Relaxed structures: Fm-3m Ir(110) on Cmcm LaRh(010)

3 cells of Ir(110) on 2 of LaRh(010), with [001] along [100]; the film is strained by +3.5% and +0.8% in the plane and −0.9% along its normal. The learned potential PET-MAD placed the film on the substrate, for up to three pairs of terminations. DFT then relaxed up to 6 Å on each side of the interface, with the rest of the substrate held and the rest of the film rigid, and the same atoms of each slab alone.

The interface (Ir27La8Rh8), relaxed in r2SCAN+rVV10:
43
Lattice="3.966 0 0 0 8.1957 0 0 0 34.56" pbc="T T F"
La 1.978 1.028 6.699
La 1.978 5.126 6.699
Rh 3.954 3.072 7.272
Rh 3.954 7.17 7.272
Rh 3.966 1.025 9.277
Rh 3.966 5.122 9.277
La 1.978 3.076 9.8
La 1.978 7.174 9.8
La 3.96 5.125 12.309
La 3.96 1.026 12.382
Rh 1.975 3.001 12.903
Rh 1.975 7.247 12.904
Rh 1.971 5.124 14.629
Rh 1.97 1.025 15.044
La 3.952 3.149 15.508
La 3.952 7.098 15.508
Ir 1.968 5.124 17.393
Ir 1.968 2.346 17.49
Ir 1.968 7.902 17.489
Ir 3.951 1.026 18.734
Ir 3.951 3.766 18.679
Ir 3.95 6.482 18.679
Ir 1.968 2.4 20.087
Ir 1.968 5.124 20.054
Ir 1.968 7.847 20.087
Ir 3.951 1.026 21.41
Ir 3.951 3.761 21.412
Ir 3.951 6.486 21.412
Ir 1.967 2.392 22.765
Ir 1.967 5.124 22.765
Ir 1.967 7.856 22.765
Ir 3.951 1.026 24.079
Ir 3.951 3.758 24.079
Ir 3.951 6.49 24.079
Ir 1.97 2.392 25.438
Ir 1.97 5.123 25.438
Ir 1.97 7.855 25.438
Ir 3.954 1.026 26.847
Ir 3.954 3.758 26.847
Ir 3.954 6.49 26.847
Ir 1.972 2.395 27.99
Ir 1.972 5.127 27.99
Ir 1.972 7.859 27.99

The strained slab of Fm-3m Ir(110) alone (Ir27), relaxed in r2SCAN+rVV10:
27
Lattice="3.966 0 0 0 8.1957 0 0 0 24" pbc="T T F"
Ir 1.962 2.39 6.788
Ir 1.962 5.122 6.788
Ir 1.962 7.854 6.788
Ir 3.945 1.025 7.938
Ir 3.945 3.756 7.938
Ir 3.945 6.488 7.938
Ir 1.962 2.391 9.337
Ir 1.962 5.123 9.337
Ir 1.962 7.854 9.337
Ir 3.945 1.025 10.66
Ir 3.945 3.756 10.66
Ir 3.945 6.488 10.66
Ir 1.962 2.391 12.005
Ir 1.962 5.123 12.005
Ir 1.962 7.854 12.005
Ir 3.945 1.025 13.319
Ir 3.945 3.757 13.319
Ir 3.945 6.489 13.319
Ir 1.964 2.39 14.678
Ir 1.964 5.122 14.678
Ir 1.964 7.854 14.678
Ir 3.949 1.025 16.087
Ir 3.949 3.757 16.087
Ir 3.949 6.489 16.087
Ir 1.967 2.394 17.23
Ir 1.967 5.126 17.23
Ir 1.967 7.857 17.23
